Relaxed structures from a DFT study of Rh on Hf's site in HfO2 (P21/c)

They can include metastable forms and reference structures, such as a clean host or a free molecule. Learned potentials proposed many of the starting structures, and made any amorphous part.

A periodic cell (Hf47O96Rh, net moment 1 μB), relaxed in HSE06:
144
Lattice="-4.2489 10.3633 -5.2169 4.2489 10.3633 5.2169 11.0918 -5.1816 -5.2374" pbc="T T T"
Hf 7.737 5.396 -8.939
O 6.174 6.513 -7.971
O 6.65 3.843 -7.735
O 6.644 9.036 -7.731
O 8.491 6.066 -7.063
O 8.481 0.89 -7.046
O 3.365 6.046 -7.037
O 8.481 11.249 -7.048
Hf 5.086 4.963 -6.756
Hf 5.078 10.142 -6.745
Hf 7.307 2.39 -6.313
Hf 2.199 7.55 -6.301
Hf 7.311 7.56 -6.332
O 9.012 -1.705 -6.03
O 3.902 3.462 -6.03
O 9.009 3.492 -6.008
O 3.905 8.641 -6.03
O -1.211 8.654 -6.014
O 9.02 8.658 -6.033
O 10.854 -3.921 -5.357
O 10.854 6.438 -5.351
O 5.75 6.456 -5.382
O 10.854 11.623 -5.36
O 5.748 1.266 -5.35
O 10.849 1.269 -5.34
O 0.614 6.429 -5.339
O 0.629 11.623 -5.337
O 5.73 11.623 -5.344
O 6.206 3.944 -5.116
O 1.104 9.105 -5.107
O 6.217 9.108 -5.115
O 8.056 6.9 -4.453
O 8.045 1.736 -4.422
O 2.914 6.896 -4.428
O -2.173 12.073 -4.427
O 2.937 12.08 -4.425
O 8.042 12.069 -4.434
Hf 9.766 -2.372 -4.152
Hf 9.764 7.986 -4.152
Hf 9.758 13.165 -4.159
Hf 4.653 2.815 -4.139
Hf 9.749 2.838 -4.123
Hf -0.46 7.985 -4.134
Hf 4.662 7.952 -4.126
Hf -0.468 13.174 -4.146
Hf 4.654 13.161 -4.139
Hf 6.878 0.229 -3.706
Hf 11.98 0.224 -3.711
Hf 1.753 5.389 -3.694
Hf 6.838 5.448 -3.697
Hf 11.983 5.395 -3.706
Hf 1.775 10.576 -3.69
Hf 6.873 10.553 -3.704
Hf 11.989 10.575 -3.718
Hf 6.878 15.755 -3.708
O 8.585 -0.868 -3.425
O 3.437 4.267 -3.405
O 8.554 4.338 -3.377
O -1.644 9.475 -3.401
O 3.493 9.48 -3.416
O 8.596 9.488 -3.414
O 3.47 14.664 -3.412
O 8.587 14.667 -3.427
O 5.183 6.391 -2.86
O 5.304 1.323 -2.737
O 10.417 1.348 -2.735
O 0.185 6.516 -2.72
O 10.418 6.525 -2.734
O 0.201 11.695 -2.727
O 5.315 11.668 -2.731
O 10.41 11.691 -2.74
O 5.307 16.875 -2.733
O 5.799 -1.336 -2.504
O 0.658 3.848 -2.495
O 5.784 3.829 -2.506
O 10.872 3.871 -2.496
O 5.798 8.922 -2.484
O 0.674 9.027 -2.491
O 10.904 9.035 -2.509
O 0.677 14.211 -2.506
O 5.779 14.198 -2.503
O 2.52 16.441 -1.85
O 2.516 0.876 -1.819
O 7.616 0.881 -1.821
O 2.494 6.056 -1.811
O 12.737 6.063 -1.828
O 7.553 6.162 -1.8
O 2.524 11.229 -1.814
O 7.619 11.232 -1.823
Hf 4.244 5.001 -1.556
Hf 9.339 10.174 -1.553
Hf 4.227 -0.218 -1.524
Hf -0.896 4.975 -1.519
Hf 9.275 5.011 -1.518
Hf 4.254 10.1 -1.542
Hf -0.893 10.151 -1.525
Hf -0.897 15.329 -1.528
Hf 4.218 15.321 -1.53
Hf 1.338 2.385 -1.091
Hf 6.435 2.376 -1.097
Hf 11.539 2.383 -1.102
Hf 1.326 7.556 -1.081
Hf 11.559 7.557 -1.109
Hf 1.335 12.725 -1.094
Hf 6.438 12.727 -1.09
Hf 1.333 17.919 -1.096
Rh 6.517 7.639 -0.898
O 3.044 3.473 -0.803
O 8.137 3.484 -0.794
O 13.259 3.471 -0.816
O 3.043 8.656 -0.785
O 8.125 8.655 -0.789
O 3.037 13.832 -0.8
O 4.929 6.506 -0.156
O 9.99 6.458 -0.123
O 4.878 11.588 -0.113
O 0.238 3.93 0.114
O 5.342 3.945 0.1
O 10.451 3.936 0.104
O 0.236 9.107 0.127
O 5.428 9.084 0.094
O 10.438 9.116 0.093
O 0.241 14.288 0.11
O 5.349 14.272 0.109
O 0.238 19.468 0.105
O 7.232 6.856 0.745
O 2.09 6.887 0.795
O 12.293 6.903 0.785
O 2.069 12.077 0.798
O 7.2 12.062 0.782
O 2.076 17.251 0.784
Hf 3.796 7.984 1.071
Hf 8.947 7.991 1.098
Hf 3.784 13.162 1.085
Hf 6.003 5.378 1.503
Hf 6.028 10.581 1.524
O 2.601 4.303 1.812
O 2.61 9.486 1.809
O 7.727 9.46 1.812
O 2.605 14.667 1.813
O 4.446 6.504 2.47
O 4.452 11.694 2.491
O 4.923 9.024 2.707
Hf 3.359 10.147 3.69

A periodic cell (Hf47O96Rh, charge +1, net moment 2 μB), relaxed in HSE06:
144
Lattice="-4.2489 10.3633 -5.2169 4.2489 10.3633 5.2169 11.0918 -5.1816 -5.2374" pbc="T T T"
Hf 7.737 5.397 -8.94
O 6.173 6.511 -7.982
O 6.647 3.838 -7.743
O 6.642 9.034 -7.721
O 8.49 6.069 -7.059
O 8.482 0.888 -7.049
O 3.36 6.041 -7.042
O 8.485 11.235 -7.047
Hf 5.077 4.957 -6.778
Hf 5.077 10.14 -6.737
Hf 7.317 2.388 -6.325
Hf 2.199 7.55 -6.292
Hf 7.31 7.56 -6.333
O 9.012 -1.71 -6.034
O 3.9 3.454 -6.037
O 9.001 3.508 -5.994
O 3.909 8.636 -6.028
O -1.207 8.655 -6.013
O 9.016 8.653 -6.02
O 10.848 -3.92 -5.359
O 5.757 1.275 -5.352
O 5.753 6.448 -5.413
O 10.857 11.621 -5.365
O 10.845 1.274 -5.338
O 0.61 6.423 -5.336
O 10.854 6.438 -5.347
O 0.639 11.626 -5.334
O 5.73 11.632 -5.342
O 6.199 3.942 -5.132
O 1.108 9.105 -5.101
O 6.213 9.105 -5.093
O 8.047 1.75 -4.423
O 2.908 6.892 -4.432
O 8.037 6.89 -4.42
O -2.172 12.067 -4.431
O 2.943 12.09 -4.422
O 8.049 12.055 -4.437
Hf 9.761 -2.373 -4.15
Hf 9.759 7.98 -4.151
Hf 9.767 13.164 -4.166
Hf 4.64 2.802 -4.143
Hf 9.745 2.844 -4.123
Hf 4.658 7.932 -4.125
Hf -0.46 7.985 -4.13
Hf -0.474 13.169 -4.15
Hf 4.654 13.163 -4.137
Hf 6.793 5.407 -3.765
Hf 6.891 0.245 -3.7
Hf 11.977 0.218 -3.711
Hf 1.746 5.383 -3.695
Hf 11.993 5.401 -3.715
Hf 1.783 10.574 -3.688
Hf 6.883 10.554 -3.701
Hf 11.996 10.57 -3.728
Hf 6.875 15.757 -3.702
O 8.589 -0.86 -3.421
O 3.42 4.243 -3.405
O -1.644 9.473 -3.394
O 3.514 9.48 -3.414
O 8.595 9.477 -3.403
O 3.477 14.696 -3.43
O 8.581 14.664 -3.44
O 8.541 4.361 -3.336
O 5.159 6.329 -2.935
O 5.308 1.33 -2.732
O 10.423 1.352 -2.735
O 0.183 6.515 -2.716
O 10.4 6.515 -2.725
O 0.208 11.696 -2.725
O 5.319 11.657 -2.73
O 10.415 11.687 -2.748
O 5.308 16.886 -2.725
O 5.814 -1.322 -2.494
O 0.656 3.848 -2.495
O 5.798 3.835 -2.514
O 10.875 3.867 -2.487
O 0.681 9.029 -2.487
O 10.907 9.029 -2.514
O 0.685 14.214 -2.511
O 5.772 14.193 -2.512
O 5.807 8.863 -2.431
O 2.517 0.88 -1.817
O 7.63 0.902 -1.818
O 2.496 6.06 -1.819
O 12.725 6.056 -1.827
O 2.529 11.22 -1.812
O 7.625 11.227 -1.823
O 2.512 16.433 -1.846
O 7.46 6.294 -1.737
Hf 4.233 4.994 -1.572
Hf 9.36 10.194 -1.563
Hf 4.23 -0.21 -1.512
Hf -0.896 4.975 -1.519
Hf 9.365 4.965 -1.511
Hf 4.252 10.093 -1.54
Hf -0.891 10.155 -1.525
Hf -0.896 15.32 -1.525
Hf 4.215 15.324 -1.528
Hf 1.331 2.386 -1.09
Hf 6.434 2.385 -1.095
Hf 11.557 2.359 -1.1
Hf 1.324 7.553 -1.08
Hf 11.56 7.564 -1.109
Hf 1.338 12.723 -1.095
Hf 6.434 12.72 -1.091
Hf 1.336 17.921 -1.096
Rh 6.569 7.641 -0.853
O 3.039 3.473 -0.802
O 8.118 3.544 -0.782
O 13.264 3.463 -0.821
O 3.053 8.652 -0.776
O 8.145 8.693 -0.75
O 3.043 13.822 -0.811
O 4.951 6.499 -0.192
O 9.952 6.462 -0.124
O 4.882 11.562 -0.107
O 0.233 3.93 0.117
O 5.337 3.945 0.097
O 10.461 3.938 0.089
O 5.468 9.045 0.107
O 0.235 9.107 0.134
O 10.455 9.127 0.095
O 0.243 14.283 0.105
O 5.349 14.262 0.104
O 0.239 19.47 0.101
O 2.094 6.876 0.793
O 12.273 6.911 0.787
O 7.19 6.952 0.807
O 2.072 12.076 0.796
O 7.2 12.051 0.777
O 2.075 17.253 0.784
Hf 3.788 7.974 1.076
Hf 8.991 8.026 1.133
Hf 3.787 13.16 1.085
Hf 5.983 5.357 1.517
Hf 6.033 10.579 1.539
O 2.599 4.292 1.82
O 2.61 9.481 1.807
O 7.742 9.473 1.825
O 2.61 14.665 1.807
O 4.44 6.497 2.462
O 4.451 11.694 2.493
O 4.92 9.022 2.704
Hf 3.358 10.148 3.69

A periodic cell (Hf47O96Rh, charge +2, net moment 3 μB), relaxed in HSE06:
144
Lattice="-4.2489 10.3633 -5.2169 4.2489 10.3633 5.2169 11.0918 -5.1816 -5.2374" pbc="T T T"
Hf 7.741 5.403 -8.928
O 6.173 6.522 -7.935
O 6.65 3.852 -7.738
O 6.651 9.049 -7.693
O 8.473 0.879 -7.043
O 3.35 6.063 -7.047
O 8.486 6.066 -7.042
O 8.485 11.25 -7.046
Hf 5.061 4.961 -6.783
Hf 5.11 10.2 -6.768
Hf 2.108 7.522 -6.364
Hf 7.3 2.383 -6.323
Hf 7.314 7.57 -6.314
O 9.016 -1.71 -6.02
O 3.905 3.451 -6.047
O 9.018 3.467 -6.04
O -1.167 8.627 -6.028
O 3.913 8.602 -6.033
O 9.002 8.666 -6.032
O 10.854 6.442 -5.367
O 5.776 11.616 -5.354
O 10.85 -3.921 -5.337
O 5.73 1.274 -5.346
O 10.851 1.264 -5.345
O 0.648 6.42 -5.326
O 5.626 6.5 -5.338
O 0.626 11.606 -5.324
O 10.861 11.622 -5.348
O 6.205 3.985 -5.131
O 1.156 9.088 -5.106
O 6.158 9.058 -5.023
O 2.959 6.871 -4.471
O 8.036 6.896 -4.451
O 2.977 11.987 -4.455
O 8.04 1.726 -4.429
Rh 4.551 7.896 -4.395
O -2.175 12.088 -4.419
O 8.066 12.109 -4.431
Hf 4.655 2.819 -4.152
Hf 9.752 2.819 -4.153
Hf 9.769 7.989 -4.154
Hf 9.791 13.179 -4.152
Hf 9.757 -2.377 -4.139
Hf -0.466 7.982 -4.126
Hf -0.474 13.186 -4.134
Hf 4.654 13.157 -4.145
Hf 6.875 0.222 -3.711
Hf 11.989 0.225 -3.715
Hf 1.733 5.357 -3.673
Hf 6.853 5.439 -3.694
Hf 11.984 5.393 -3.715
Hf 1.704 10.592 -3.73
Hf 6.91 10.613 -3.741
Hf 11.984 10.576 -3.714
Hf 6.867 15.754 -3.723
O 8.579 -0.884 -3.393
O 3.478 4.333 -3.428
O 8.569 4.325 -3.428
O 3.74 9.249 -3.446
O -1.622 9.5 -3.413
O 8.609 9.507 -3.438
O 3.459 14.63 -3.409
O 8.587 14.677 -3.429
O 5.323 6.743 -2.785
O 10.409 1.336 -2.737
O 5.319 1.357 -2.726
O 0.187 6.521 -2.719
O 10.41 6.512 -2.746
O 0.217 11.688 -2.748
O 5.295 11.682 -2.74
O 10.416 11.699 -2.736
O 5.283 16.866 -2.737
O 5.787 -1.342 -2.511
O 10.892 3.85 -2.52
O 0.677 3.864 -2.491
O 5.769 3.897 -2.505
O 0.703 9.037 -2.512
O 10.902 9.026 -2.516
O 0.665 14.201 -2.496
O 5.784 14.203 -2.509
O 5.991 9.196 -2.313
O 2.537 11.19 -1.889
O 2.51 0.878 -1.8
O 7.614 0.851 -1.812
O 7.582 6.022 -1.803
O 2.502 6.072 -1.832
O 12.737 6.067 -1.842
O 7.588 11.204 -1.815
O 2.503 16.397 -1.805
Hf 4.217 -0.211 -1.538
Hf -0.908 4.976 -1.508
Hf 4.194 4.974 -1.53
Hf 9.329 4.96 -1.543
Hf -0.901 10.143 -1.52
Hf 9.348 10.147 -1.54
Hf -0.891 15.338 -1.521
Hf 4.205 15.3 -1.533
Hf 4.234 10.178 -1.45
Hf 1.317 2.38 -1.074
Hf 6.438 2.384 -1.099
Hf 11.576 2.4 -1.11
Hf 1.326 7.565 -1.085
Hf 11.557 7.555 -1.106
Hf 1.333 12.724 -1.098
Hf 6.437 12.745 -1.093
Hf 1.338 17.921 -1.088
Hf 6.462 7.518 -1.046
O 8.155 3.446 -0.813
O 3.04 3.486 -0.804
O 13.281 3.481 -0.815
O 8.164 8.634 -0.809
O 3.05 8.666 -0.811
O 3.045 13.797 -0.809
O 4.878 6.417 -0.124
O 9.983 6.437 -0.132
O 4.873 11.613 -0.104
O 0.235 3.926 0.128
O 5.36 3.9 0.111
O 10.46 3.921 0.093
O 0.237 9.109 0.106
O 5.356 9.106 0.133
O 10.467 9.117 0.095
O 0.247 14.275 0.104
O 5.341 14.27 0.112
O 0.261 19.475 0.111
O 2.078 6.898 0.788
O 7.193 6.881 0.811
O 12.294 6.896 0.783
O 2.088 12.046 0.763
O 7.182 12.098 0.798
O 2.078 17.263 0.802
Hf 3.785 7.987 1.095
Hf 8.906 7.991 1.067
Hf 3.772 13.167 1.095
Hf 6.003 5.377 1.527
Hf 6.02 10.586 1.539
O 2.61 4.318 1.81
O 2.611 9.483 1.811
O 7.735 9.502 1.798
O 2.607 14.665 1.813
O 4.449 6.516 2.493
O 4.448 11.711 2.505
O 4.929 9.034 2.726
Hf 3.362 10.156 3.694

A periodic cell (Hf47O96Rh, charge -5), relaxed in HSE06:
144
Lattice="-4.2489 10.3633 -5.2169 4.2489 10.3633 5.2169 11.0918 -5.1816 -5.2374" pbc="T T T"
O 5.942 6.65 -7.798
O 6.462 3.722 -7.656
O 6.707 9.069 -7.74
O 8.497 0.859 -7.066
O 8.504 11.269 -7.058
O 3.305 6.014 -7.016
Hf 5.129 4.998 -6.791
O 8.441 6.119 -6.848
Hf 5.099 10.124 -6.772
Hf 7.425 2.453 -6.379
Hf 7.26 7.529 -6.335
Hf 2.177 7.557 -6.315
O -1.096 8.401 -6.243
O 8.979 -1.676 -6.019
O 3.893 3.486 -6.014
O 3.922 8.623 -6.035
O 9.005 8.677 -6.008
O 8.926 3.64 -5.746
O 10.713 -3.808 -5.503
O 5.786 1.299 -5.388
O 0.674 11.647 -5.354
O 10.827 11.566 -5.371
O 10.835 1.264 -5.349
O 0.664 6.384 -5.343
O 5.725 6.433 -5.269
O 10.866 6.425 -5.316
O 5.743 11.623 -5.342
O 6.223 3.951 -5.081
O 1.176 9.074 -5.136
O 6.202 9.133 -5.111
O -2.184 12.185 -4.483
O 8.087 1.689 -4.427
O 2.941 6.906 -4.41
O 2.938 12.056 -4.42
O 8.063 12.085 -4.43
O 8.002 6.955 -4.329
Hf 4.687 2.818 -4.163
Hf -0.515 7.987 -4.176
Hf 9.757 7.956 -4.153
Hf -0.49 13.13 -4.156
Hf 9.827 -2.461 -4.133
Hf 9.771 2.842 -4.097
Hf 4.653 7.99 -4.141
Rh -1.944 10.2 -4.055
Hf 4.635 13.143 -4.138
Hf 9.817 13.226 -4.146
Hf 6.897 0.221 -3.714
Hf 11.988 0.221 -3.722
Hf 1.763 5.401 -3.694
Hf 6.871 5.404 -3.682
Hf 11.973 5.382 -3.726
Hf 1.677 10.544 -3.689
Hf 6.899 10.585 -3.712
Hf 11.994 10.561 -3.749
Hf 6.865 15.769 -3.689
O 8.604 -0.897 -3.414
O 3.494 4.319 -3.423
O 3.477 9.501 -3.429
O 8.602 9.5 -3.42
O 3.482 14.669 -3.45
O 8.543 14.682 -3.439
O 8.556 4.296 -3.305
O -1.882 8.573 -2.852
O 10.444 11.628 -2.806
O 5.335 1.342 -2.745
O 10.434 1.328 -2.718
O 0.214 6.49 -2.719
O 5.311 6.531 -2.704
O 10.393 6.489 -2.726
O 5.331 11.688 -2.738
O 0.267 11.781 -2.665
O 5.27 16.885 -2.735
O 5.79 -1.334 -2.504
O 0.673 3.836 -2.5
O 5.787 3.854 -2.491
O 10.888 3.853 -2.477
O 0.746 9.037 -2.501
O 5.8 9.031 -2.513
O 10.896 8.988 -2.515
O 0.676 14.239 -2.486
O 5.76 14.2 -2.495
O 2.469 16.323 -1.856
O 2.491 0.868 -1.837
O 7.644 0.87 -1.821
O 2.515 6.069 -1.812
O 12.712 6.058 -1.845
O 2.534 11.241 -1.816
O 7.638 11.243 -1.818
O 7.598 6.04 -1.75
Hf -1.076 10.144 -1.706
Hf 4.216 10.151 -1.557
Hf 9.38 10.176 -1.552
Hf -0.893 4.952 -1.516
Hf 4.215 4.963 -1.525
Hf 9.33 4.97 -1.491
Hf -0.9 15.306 -1.522
Hf 4.201 15.327 -1.532
Hf 4.145 -0.249 -1.423
Hf 1.295 2.341 -1.067
Hf 6.446 2.359 -1.102
Hf 11.567 2.376 -1.081
Hf 11.573 7.55 -1.094
Hf 1.293 7.581 -1.098
Hf 6.449 7.571 -1.084
Hf 1.314 12.716 -1.073
Hf 6.467 12.755 -1.091
Hf 1.3 17.904 -1.123
O 8.158 3.444 -0.793
O 3.053 3.478 -0.844
O 13.183 3.541 -0.793
O 3.054 8.645 -0.815
O 8.165 8.662 -0.815
O 3.057 13.807 -0.805
O 4.879 6.439 -0.117
O 9.977 6.46 -0.111
O 4.899 11.612 -0.144
O 0.182 19.338 -0.046
O 0.247 3.949 0.106
O 5.359 3.92 0.1
O 10.441 3.931 0.123
O 5.361 9.109 0.078
O 10.461 9.132 0.1
O 0.255 14.253 0.116
O 5.361 14.264 0.122
O 0.292 9.036 0.173
O 2.12 17.082 0.636
O 2.09 6.887 0.782
O 7.169 6.935 0.819
O 12.276 6.908 0.794
O 2.106 12.034 0.789
O 7.205 12.091 0.784
Hf 3.785 8 1.068
Hf 8.897 8.022 1.097
Hf 3.801 13.154 1.082
Hf 5.997 5.382 1.509
Hf 6.023 10.578 1.493
O 2.624 4.325 1.793
O 2.607 9.47 1.822
O 7.749 9.539 1.782
O 2.604 14.61 1.828
O 4.458 11.675 2.44
O 4.434 6.536 2.478
O 4.953 9.042 2.651
Hf 3.385 10.148 3.722

A periodic cell (Hf47O96Rh, charge -4, net moment 1 μB), relaxed in HSE06:
144
Lattice="-4.2489 10.3633 -5.2169 4.2489 10.3633 5.2169 11.0918 -5.1816 -5.2374" pbc="T T T"
O 5.959 6.627 -7.811
O 6.445 3.723 -7.652
O 6.709 9.057 -7.742
O 8.487 0.839 -7.059
O 8.545 6.151 -7.077
O 8.504 11.273 -7.065
O 3.298 6.032 -7.014
Hf 5.11 4.992 -6.783
Hf 5.103 10.118 -6.772
Hf 7.486 2.494 -6.409
Hf 7.301 7.489 -6.385
Hf 2.17 7.56 -6.299
O 8.98 -1.682 -6.012
O 3.875 3.493 -6.008
O -1.248 8.649 -6.006
O 3.896 8.649 -6.022
O 9.004 8.673 -6.016
O 8.87 3.777 -5.651
O 10.724 -3.807 -5.504
O 5.803 1.307 -5.4
O 10.832 1.275 -5.352
O 0.65 11.636 -5.364
O 10.835 11.57 -5.38
O 0.631 6.423 -5.328
O 5.743 6.436 -5.29
O 10.871 6.412 -5.342
O 5.735 11.62 -5.341
O 6.208 3.951 -5.084
O 1.108 9.098 -5.117
O 6.213 9.113 -5.126
O 8.117 1.69 -4.466
O -2.152 12.155 -4.507
O 2.943 6.901 -4.419
O 8.068 6.851 -4.446
O 2.941 12.049 -4.433
O 8.064 12.066 -4.443
Hf 4.686 2.811 -4.177
Hf 4.666 7.984 -4.154
Hf 9.755 7.959 -4.159
Hf -0.488 13.161 -4.157
Hf 9.829 -2.468 -4.136
Hf 9.771 2.848 -4.076
Hf -0.555 7.985 -4.088
Hf 4.636 13.157 -4.126
Hf 9.797 13.223 -4.138
Rh -2.162 10.195 -3.884
Hf 6.924 0.238 -3.741
Hf 11.98 0.22 -3.723
Hf 1.763 5.398 -3.696
Hf 6.88 5.388 -3.693
Hf 11.986 5.39 -3.722
Hf 11.988 10.549 -3.742
Hf 1.716 10.56 -3.696
Hf 6.892 10.576 -3.722
Hf 6.861 15.774 -3.687
O 8.607 -0.9 -3.413
O 3.485 4.305 -3.42
O 3.473 9.485 -3.42
O 8.579 9.459 -3.415
O 3.458 14.655 -3.409
O 8.522 14.672 -3.427
O 8.52 4.233 -3.236
O 5.337 1.326 -2.76
O 10.439 11.624 -2.826
O 10.434 1.326 -2.716
O 0.215 6.491 -2.712
O 5.325 6.521 -2.722
O 10.399 6.486 -2.741
O -1.929 8.494 -2.711
O 5.326 11.685 -2.74
O 0.271 11.768 -2.707
O 5.268 16.893 -2.73
O 5.784 -1.33 -2.5
O 0.674 3.838 -2.502
O 5.781 3.843 -2.49
O 10.891 3.857 -2.48
O 5.795 9.029 -2.519
O 10.892 8.991 -2.514
O 0.702 9.051 -2.5
O 5.752 14.206 -2.491
O 0.681 14.251 -2.478
O 2.529 0.894 -1.857
O 12.717 6.066 -1.852
O 2.519 16.436 -1.877
O 7.656 0.897 -1.843
O 2.524 6.08 -1.825
O 7.632 6.09 -1.801
O 2.54 11.25 -1.823
O 7.646 11.255 -1.844
Hf -1.003 10.113 -1.592
Hf 4.221 10.148 -1.552
Hf 9.386 10.191 -1.554
Hf 4.204 -0.226 -1.496
Hf -0.897 4.942 -1.509
Hf 4.221 4.964 -1.532
Hf 9.329 4.968 -1.488
Hf -0.906 15.31 -1.523
Hf 4.2 15.341 -1.523
Hf 1.309 2.338 -1.069
Hf 6.449 2.367 -1.101
Hf 11.564 2.372 -1.079
Hf 1.305 7.566 -1.094
Hf 6.456 7.574 -1.094
Hf 11.574 7.553 -1.097
Hf 1.318 12.724 -1.09
Hf 6.462 12.746 -1.098
Hf 1.273 17.915 -1.102
O 3.042 3.507 -0.826
O 13.174 3.544 -0.789
O 3.04 8.658 -0.809
O 8.156 8.694 -0.8
O 3.034 13.841 -0.792
O 8.129 3.482 -0.749
O 4.884 6.448 -0.125
O 9.981 6.466 -0.114
O 4.894 11.619 -0.144
O 0.164 19.349 -0.021
O 5.36 3.927 0.105
O 10.435 3.93 0.127
O 0.247 3.95 0.107
O 0.265 9.05 0.146
O 5.357 9.111 0.082
O 10.465 9.135 0.101
O 0.244 14.244 0.119
O 5.354 14.277 0.118
O 2.118 17.082 0.652
O 2.086 6.886 0.774
O 7.196 6.905 0.777
O 12.279 6.901 0.791
O 2.102 12.04 0.778
O 7.22 12.054 0.761
Hf 3.784 8.002 1.069
Hf 8.909 8.013 1.076
Hf 3.8 13.16 1.083
Hf 6.002 5.403 1.512
Hf 6.018 10.579 1.499
O 2.618 4.325 1.798
O 2.598 9.465 1.824
O 7.717 9.472 1.826
O 2.599 14.603 1.839
O 4.464 11.672 2.44
O 4.433 6.534 2.474
O 4.94 9.041 2.664
Hf 3.378 10.15 3.728

A periodic cell (Hf47O96Rh, charge -3), relaxed in HSE06:
144
Lattice="-4.2489 10.3633 -5.2169 4.2489 10.3633 5.2169 11.0918 -5.1816 -5.2374" pbc="T T T"
O 5.929 6.672 -7.762
O 6.49 3.694 -7.654
O 6.703 9.082 -7.73
O 8.473 0.84 -7.047
O 3.302 6.006 -7.002
O 8.481 11.252 -7.031
Hf 5.142 4.992 -6.791
O 8.423 6.03 -6.789
Hf 5.093 10.137 -6.761
Hf 7.291 2.359 -6.34
Hf 2.191 7.542 -6.308
Hf 7.27 7.526 -6.33
O 9.044 3.397 -6.093
O -1.145 8.573 -6.104
O 9.005 -1.71 -6.026
O 3.902 3.479 -6.017
O 3.907 8.631 -6.028
O 9.026 8.647 -6.045
O 10.699 -3.855 -5.392
O 5.735 1.252 -5.353
O 10.851 1.258 -5.354
O 0.633 6.415 -5.334
O 5.719 6.418 -5.255
O 10.857 6.434 -5.347
O 0.622 11.624 -5.334
O 5.728 11.622 -5.348
O 10.852 11.564 -5.346
O 6.235 3.922 -5.088
O 1.122 9.111 -5.123
O 6.196 9.119 -5.115
Rh -3.113 10.571 -4.551
O 8.047 1.724 -4.414
O 2.918 6.914 -4.398
O 2.925 12.085 -4.419
O 8.028 12.086 -4.422
O 7.987 6.982 -4.33
O -2.205 12.323 -4.29
Hf 4.658 2.824 -4.154
Hf 9.769 2.811 -4.171
Hf 9.753 7.968 -4.157
Hf 9.81 -2.425 -4.093
Hf -0.467 8.012 -4.142
Hf 4.651 7.982 -4.138
Hf -0.459 13.203 -4.122
Hf 4.646 13.162 -4.148
Hf 9.76 13.187 -4.107
Hf 6.892 0.211 -3.708
Hf 11.99 0.225 -3.719
Hf 1.747 5.393 -3.682
Hf 6.867 5.406 -3.698
Hf 11.982 5.385 -3.72
Hf 1.736 10.57 -3.692
Hf 6.876 10.576 -3.715
Hf 11.991 10.562 -3.725
Hf 6.866 15.768 -3.694
O -1.548 9.588 -3.554
O 8.601 4.332 -3.453
O 8.602 -0.871 -3.416
O 3.478 4.322 -3.413
O 3.48 9.506 -3.424
O 8.599 9.507 -3.438
O 3.479 14.675 -3.431
O 8.549 14.687 -3.429
O 10.416 11.614 -2.76
O 5.338 1.338 -2.742
O 10.415 1.348 -2.747
O 0.183 6.515 -2.723
O 5.296 6.528 -2.694
O 10.408 6.494 -2.743
O 0.203 11.721 -2.715
O 5.31 11.693 -2.74
O 5.274 16.883 -2.734
O 5.799 -1.34 -2.514
O 0.673 3.824 -2.487
O 10.892 3.847 -2.517
O 5.78 3.852 -2.497
O 0.694 9.02 -2.52
O 5.789 9.026 -2.508
O 10.896 8.991 -2.518
O 0.684 14.221 -2.481
O 5.768 14.2 -2.506
O 2.626 0.967 -1.916
O 7.616 0.857 -1.803
O 7.595 6.018 -1.778
O 12.724 6.048 -1.833
O 2.492 6.06 -1.797
O 2.511 11.235 -1.814
O 7.618 11.225 -1.821
O 2.491 16.366 -1.794
Hf 9.347 10.139 -1.551
Hf -1.039 10.19 -1.621
Hf 4.225 -0.219 -1.543
Hf -0.89 4.936 -1.51
Hf 4.219 4.977 -1.522
Hf 9.334 4.965 -1.541
Hf 4.224 10.152 -1.539
Hf -0.901 15.328 -1.509
Hf 4.216 15.316 -1.521
Hf 6.434 2.371 -1.096
Hf 11.555 2.386 -1.097
Hf 11.579 7.545 -1.095
Hf 1.302 7.584 -1.093
Hf 6.436 7.556 -1.088
Hf 1.317 12.724 -1.075
Hf 6.466 12.748 -1.098
Hf 1.322 17.922 -1.091
Hf 1.371 2.318 -1.004
O 8.164 3.439 -0.835
O 3.076 3.479 -0.812
O 13.2 3.507 -0.8
O 8.162 8.623 -0.832
O 3.048 8.652 -0.814
O 3.057 13.803 -0.801
O 4.866 6.445 -0.102
O 9.974 6.438 -0.134
O 4.888 11.618 -0.127
O 0.147 19.279 0.029
O 0.24 3.949 0.119
O 5.39 3.945 0.103
O 10.442 3.932 0.102
O 0.238 9.102 0.112
O 5.362 9.11 0.089
O 10.463 9.113 0.094
O 0.258 14.258 0.12
O 5.358 14.276 0.119
O 2.059 6.943 0.806
O 7.174 6.916 0.811
O 12.257 6.929 0.815
O 2.089 12.058 0.8
O 7.204 12.081 0.758
O 2.072 17.265 0.803
Hf 3.789 8 1.082
Hf 8.91 7.987 1.07
Hf 3.806 13.151 1.1
Hf 6.006 5.4 1.53
Hf 6.025 10.591 1.509
O 2.679 4.426 1.777
O 2.623 9.489 1.82
O 7.748 9.5 1.77
O 2.62 14.65 1.804
O 4.452 6.544 2.503
O 4.47 11.666 2.486
O 4.966 9.038 2.688
Hf 3.392 10.139 3.722
